Relaxed structures from a DFT study of gaseous MnF3; name: manganese trifluoride

They can include metastable forms and fragments. An ion may have rearranged or come apart. Learned potentials proposed many of the starting structures.

The neutral form of MnF3 (3 F and 1 Mn atoms, quintet), relaxed in ωB97X-D3(BJ):
4
pbc="F F F"
Mn -0.036 -0.109 0.143
F 0.305 0.916 -1.197
F 1.43 -0.196 1.086
F -1.699 -0.611 -0.032

The cation of MnF3 (3 F and 1 Mn atoms, charge +1, quartet), relaxed in ωB97X-D3(BJ):
4
pbc="F F F"
Mn 0.002 -0.006 -0.006
F 0.285 1.043 -1.227
F 1.181 -0.336 1.078
F -1.468 -0.701 0.155

The anion of MnF3 (3 F and 1 Mn atoms, charge -1, sextet), relaxed in ωB97X-D3(BJ):
4
pbc="F F F"
Mn 0.001 -0.002 -0.001
F -1.162 -0.423 -1.474
F 0.492 -1.363 1.265
F 0.669 1.789 0.21
